Relaxed structures from a DFT study of C (Fd-3m); under a constant hydrostatic pressure of 4 GPa, in shear on (111) along [11-2]

They can include metastable forms, forms that only their symmetry keeps from distorting, and reference structures, such as a clean host or a free molecule. Many lattices were held, and may come from another functional.

The crystal (C), relaxed in r2SCAN with the lattice free, under a hydrostatic pressure of 4 GPa:
{"group": "Fd-3m", "origin": 2, "cell": {"a": 3.548}, "sites": [["C", "8b", 0.125, 0.125, 0.625]]}

The crystal (C), relaxed in r2SCAN with its shear strain held at 1.4% and its other strains free, under a hydrostatic pressure of 4 GPa:
{"group": "C2/m", "cell": {"a": 4.327, "b": 2.511, "c": 2.525, "beta": 125.48}, "sites": [["C", "4i", 0.1249, 0.5, 0.8749]]}

The crystal (C), relaxed in r2SCAN with its shear strain held at 3.5% and its other strains free, under a hydrostatic pressure of 4 GPa:
{"group": "C2/m", "cell": {"a": 4.301, "b": 2.513, "c": 2.55, "beta": 125.85}, "sites": [["C", "4i", 0.1248, 0.5, 0.8748]]}

The crystal (C), relaxed in r2SCAN with its shear strain held at 7% and its other strains free, under a hydrostatic pressure of 4 GPa:
{"group": "C2/m", "cell": {"a": 4.265, "b": 2.517, "c": 2.594, "beta": 126.59}, "sites": [["C", "4i", 0.1247, 0.5, 0.8747]]}

The crystal (C), relaxed in r2SCAN with its shear strain held at 10.5% and its other strains free, under a hydrostatic pressure of 4 GPa:
{"group": "C2/m", "cell": {"a": 4.237, "b": 2.521, "c": 2.64, "beta": 127.44}, "sites": [["C", "4i", 0.1245, 0.5, 0.8747]]}

The crystal (C), relaxed in r2SCAN with its shear strain held at 14% and its other strains free, under a hydrostatic pressure of 4 GPa:
{"group": "C2/m", "cell": {"a": 4.216, "b": 2.526, "c": 2.687, "beta": 128.38}, "sites": [["C", "4i", 0.1242, 0.5, 0.8747]]}

The crystal (C), relaxed in r2SCAN with its shear strain held at 17.5% and its other strains free, under a hydrostatic pressure of 4 GPa:
{"group": "C2/m", "cell": {"a": 4.203, "b": 2.53, "c": 2.737, "beta": 129.41}, "sites": [["C", "4i", 0.124, 0.5, 0.8748]]}

The crystal (C), relaxed in r2SCAN with its shear strain held at 21% and its other strains free, under a hydrostatic pressure of 4 GPa:
{"group": "C2/m", "cell": {"a": 4.198, "b": 2.534, "c": 2.788, "beta": 130.48}, "sites": [["C", "4i", 0.1237, 0.5, 0.8748]]}

The crystal (C), relaxed in r2SCAN with its shear strain held at 24.5% and its other strains free, under a hydrostatic pressure of 4 GPa:
{"group": "C2/m", "cell": {"a": 4.199, "b": 2.536, "c": 2.841, "beta": 131.61}, "sites": [["C", "4i", 0.1235, 0.5, 0.8749]]}

The crystal (C), relaxed in r2SCAN with its shear strain held at 28% and its other strains free, under a hydrostatic pressure of 4 GPa:
{"group": "C2/m", "cell": {"a": 4.206, "b": 2.538, "c": 2.894, "beta": 132.76}, "sites": [["C", "4i", 0.1229, 0.5, 0.8745]]}

The crystal (C), relaxed in r2SCAN with its shear strain held at 34.12% and its other strains free, under a hydrostatic pressure of 4 GPa:
{"group": "C2/m", "cell": {"a": 4.233, "b": 2.538, "c": 2.992, "beta": 134.78}, "sites": [["C", "4i", 0.1221, 0.5, 0.8747]]}

The crystal (C), relaxed in r2SCAN with its shear strain held at 33.25% and its other strains free, under a hydrostatic pressure of 4 GPa:
{"group": "C2/m", "cell": {"a": 4.22, "b": 2.535, "c": 2.981, "beta": 134.2}, "sites": [["C", "4i", 0.1227, 0.5, 0.8801]]}

The crystal (C), relaxed in r2SCAN with its shear strain held at 31.5% and its other strains free, under a hydrostatic pressure of 4 GPa:
{"group": "C2/m", "cell": {"a": 4.216, "b": 2.538, "c": 2.95, "beta": 133.82}, "sites": [["C", "4i", 0.1225, 0.5, 0.8763]]}

The crystal (C), relaxed in PBEsol with the lattice free, under a hydrostatic pressure of 4 GPa:
{"group": "Fd-3m", "origin": 2, "cell": {"a": 3.544}, "sites": [["C", "8a", 0.125, 0.125, 0.125]]}

The crystal (C), relaxed in PBEsol with its shear strain held at 1.4% and its other strains free, under a hydrostatic pressure of 4 GPa:
{"group": "C2/m", "cell": {"a": 4.322, "b": 2.508, "c": 2.522, "beta": 125.49}, "sites": [["C", "4i", 0.1249, 0.5, 0.8748]]}

The crystal (C), relaxed in PBEsol with its shear strain held at 3.5% and its other strains free, under a hydrostatic pressure of 4 GPa:
{"group": "C2/m", "cell": {"a": 4.296, "b": 2.511, "c": 2.547, "beta": 125.87}, "sites": [["C", "4i", 0.1248, 0.5, 0.8746]]}

The crystal (C), relaxed in PBEsol with its shear strain held at 7% and its other strains free, under a hydrostatic pressure of 4 GPa:
{"group": "C2/m", "cell": {"a": 4.259, "b": 2.516, "c": 2.59, "beta": 126.61}, "sites": [["C", "4i", 0.1245, 0.5, 0.8743]]}

The crystal (C), relaxed in PBEsol with its shear strain held at 10.5% and its other strains free, under a hydrostatic pressure of 4 GPa:
{"group": "C2/m", "cell": {"a": 4.23, "b": 2.521, "c": 2.635, "beta": 127.47}, "sites": [["C", "4i", 0.1242, 0.5, 0.8742]]}

The crystal (C), relaxed in PBEsol with its shear strain held at 14% and its other strains free, under a hydrostatic pressure of 4 GPa:
{"group": "C2/m", "cell": {"a": 4.208, "b": 2.527, "c": 2.682, "beta": 128.42}, "sites": [["C", "4i", 0.1239, 0.5, 0.874]]}

The crystal (C), relaxed in PBEsol with its shear strain held at 17.5% and its other strains free, under a hydrostatic pressure of 4 GPa:
{"group": "C2/m", "cell": {"a": 4.194, "b": 2.53, "c": 2.73, "beta": 129.46}, "sites": [["C", "4i", 0.1235, 0.5, 0.8741]]}

The crystal (C), relaxed in PBEsol with its shear strain held at 21% and its other strains free, under a hydrostatic pressure of 4 GPa:
{"group": "C2/m", "cell": {"a": 4.186, "b": 2.534, "c": 2.78, "beta": 130.54}, "sites": [["C", "4i", 0.1231, 0.5, 0.8738]]}

The crystal (C), relaxed in PBEsol with its shear strain held at 24.5% and its other strains free, under a hydrostatic pressure of 4 GPa:
{"group": "C2/m", "cell": {"a": 4.187, "b": 2.537, "c": 2.831, "beta": 131.7}, "sites": [["C", "4i", 0.1226, 0.5, 0.8736]]}

The crystal (C), relaxed in PBEsol with its shear strain held at 28% and its other strains free, under a hydrostatic pressure of 4 GPa:
{"group": "C2/m", "cell": {"a": 4.19, "b": 2.541, "c": 2.883, "beta": 132.86}, "sites": [["C", "4i", 0.1219, 0.5, 0.8729]]}

The crystal (C), relaxed in PBEsol with its shear strain held at 38.5% and its other strains free, under a hydrostatic pressure of 4 GPa:
{"group": "C2/m", "cell": {"a": 4.214, "b": 2.535, "c": 2.929, "beta": 133.64}, "sites": [["C", "4i", 0.249, 0, 0.3686]]}

The crystal (C), relaxed in PBEsol with its shear strain held at 42% and its other strains free, under a hydrostatic pressure of 4 GPa:
{"group": "C2/m", "cell": {"a": 4.219, "b": 2.529, "c": 2.891, "beta": 132.5}, "sites": [["C", "4i", 0.2489, 0, 0.3678]]}

The crystal (C), relaxed in PBEsol with its shear strain held at 43.75% and its other strains free, under a hydrostatic pressure of 4 GPa:
{"group": "C2/m", "cell": {"a": 4.22, "b": 2.527, "c": 2.871, "beta": 131.93}, "sites": [["C", "4i", 0.2492, 0, 0.3677]]}

The crystal (C), relaxed in PBEsol with its shear strain held at 42.87% and its other strains free, under a hydrostatic pressure of 4 GPa:
{"group": "C2/m", "cell": {"a": 4.219, "b": 2.529, "c": 2.88, "beta": 132.22}, "sites": [["C", "4i", 0.2491, 0, 0.3679]]}

The crystal (C), relaxed in PBEsol with its shear strain held at 40.25% and its other strains free, under a hydrostatic pressure of 4 GPa:
{"group": "C2/m", "cell": {"a": 4.216, "b": 2.532, "c": 2.91, "beta": 133.08}, "sites": [["C", "4i", 0.2489, 0, 0.3682]]}

The crystal (C), relaxed in PBEsol with its shear strain held at 41.13% and its other strains free, under a hydrostatic pressure of 4 GPa:
{"group": "C2/m", "cell": {"a": 4.217, "b": 2.531, "c": 2.899, "beta": 132.8}, "sites": [["C", "4i", 0.2495, 0, 0.3686]]}

The crystal (C), relaxed in PBEsol with its shear strain held at 39.38% and its other strains free, under a hydrostatic pressure of 4 GPa:
{"group": "C2/m", "cell": {"a": 4.215, "b": 2.534, "c": 2.919, "beta": 133.36}, "sites": [["C", "4i", 0.2489, 0, 0.3684]]}

The crystal (C), relaxed in PBEsol with its shear strain held at 36.75% and its other strains free, under a hydrostatic pressure of 4 GPa:
{"group": "C2/m", "cell": {"a": 4.215, "b": 2.537, "c": 2.95, "beta": 134.23}, "sites": [["C", "4i", 0.249, 0, 0.369]]}

The crystal (C), relaxed in PBEsol with its shear strain held at 37.62% and its other strains free, under a hydrostatic pressure of 4 GPa:
{"group": "C2/m", "cell": {"a": 4.215, "b": 2.537, "c": 2.94, "beta": 133.94}, "sites": [["C", "4i", 0.2486, 0, 0.3685]]}

The crystal (C), relaxed in PBEsol with its shear strain held at 35.88% and its other strains free, under a hydrostatic pressure of 4 GPa:
{"group": "C2/m", "cell": {"a": 4.216, "b": 2.538, "c": 2.961, "beta": 134.52}, "sites": [["C", "4i", 0.249, 0, 0.3692]]}

The crystal (C), relaxed in PBEsol with its shear strain held at 35% and its other strains free, under a hydrostatic pressure of 4 GPa:
{"group": "C2/m", "cell": {"a": 4.21, "b": 2.533, "c": 2.987, "beta": 134.61}, "sites": [["C", "4i", 0.24, 0.5, 0.6187]]}

The crystal (C), relaxed in PBEsol with its shear strain held at 31.5% and its other strains free, under a hydrostatic pressure of 4 GPa:
{"group": "C2/m", "cell": {"a": 4.2, "b": 2.542, "c": 2.936, "beta": 134.01}, "sites": [["C", "4i", 0.1212, 0.5, 0.8725]]}

The crystal (C), relaxed in RPBE with the lattice free, under a hydrostatic pressure of 4 GPa:
{"group": "Fd-3m", "origin": 2, "cell": {"a": 3.577}, "sites": [["C", "8b", 0.125, 0.125, 0.625]]}

The crystal (C), relaxed in RPBE with its shear strain held at 1.4% and its other strains free, under a hydrostatic pressure of 4 GPa:
{"group": "C2/m", "cell": {"a": 4.362, "b": 2.531, "c": 2.546, "beta": 125.48}, "sites": [["C", "4i", 0.1249, 0.5, 0.8749]]}

The crystal (C), relaxed in RPBE with its shear strain held at 3.5% and its other strains free, under a hydrostatic pressure of 4 GPa:
{"group": "C2/m", "cell": {"a": 4.336, "b": 2.533, "c": 2.571, "beta": 125.85}, "sites": [["C", "4i", 0.1248, 0.5, 0.8748]]}

The crystal (C), relaxed in RPBE with its shear strain held at 7% and its other strains free, under a hydrostatic pressure of 4 GPa:
{"group": "C2/m", "cell": {"a": 4.299, "b": 2.538, "c": 2.615, "beta": 126.59}, "sites": [["C", "4i", 0.1246, 0.5, 0.8746]]}

The crystal (C), relaxed in RPBE with its shear strain held at 10.5% and its other strains free, under a hydrostatic pressure of 4 GPa:
{"group": "C2/m", "cell": {"a": 4.271, "b": 2.542, "c": 2.661, "beta": 127.44}, "sites": [["C", "4i", 0.1244, 0.5, 0.8746]]}

The crystal (C), relaxed in RPBE with its shear strain held at 14% and its other strains free, under a hydrostatic pressure of 4 GPa:
{"group": "C2/m", "cell": {"a": 4.249, "b": 2.547, "c": 2.708, "beta": 128.39}, "sites": [["C", "4i", 0.1242, 0.5, 0.8747]]}

The crystal (C), relaxed in RPBE with its shear strain held at 17.5% and its other strains free, under a hydrostatic pressure of 4 GPa:
{"group": "C2/m", "cell": {"a": 4.236, "b": 2.551, "c": 2.758, "beta": 129.41}, "sites": [["C", "4i", 0.124, 0.5, 0.8747]]}

The crystal (C), relaxed in RPBE with its shear strain held at 21% and its other strains free, under a hydrostatic pressure of 4 GPa:
{"group": "C2/m", "cell": {"a": 4.229, "b": 2.555, "c": 2.809, "beta": 130.49}, "sites": [["C", "4i", 0.1237, 0.5, 0.8748]]}

The crystal (C), relaxed in RPBE with its shear strain held at 24.5% and its other strains free, under a hydrostatic pressure of 4 GPa:
{"group": "C2/m", "cell": {"a": 4.23, "b": 2.557, "c": 2.862, "beta": 131.62}, "sites": [["C", "4i", 0.1234, 0.5, 0.8747]]}

The crystal (C), relaxed in RPBE with its shear strain held at 28% and its other strains free, under a hydrostatic pressure of 4 GPa:
{"group": "C2/m", "cell": {"a": 4.237, "b": 2.56, "c": 2.916, "beta": 132.78}, "sites": [["C", "4i", 0.1228, 0.5, 0.8743]]}

The crystal (C), relaxed in RPBE with its shear strain held at 34.12% and its other strains free, under a hydrostatic pressure of 4 GPa:
{"group": "C2/m", "cell": {"a": 4.262, "b": 2.559, "c": 3.013, "beta": 134.81}, "sites": [["C", "4i", 0.1218, 0.5, 0.8742]]}

The crystal (C), relaxed in RPBE with its shear strain held at 33.25% and its other strains free, under a hydrostatic pressure of 4 GPa:
{"group": "C2/m", "cell": {"a": 4.249, "b": 2.556, "c": 3.002, "beta": 134.23}, "sites": [["C", "4i", 0.1224, 0.5, 0.8798]]}

The crystal (C), relaxed in RPBE with its shear strain held at 31.5% and its other strains free, under a hydrostatic pressure of 4 GPa:
{"group": "C2/m", "cell": {"a": 4.245, "b": 2.559, "c": 2.971, "beta": 133.84}, "sites": [["C", "4i", 0.1223, 0.5, 0.8762]]}
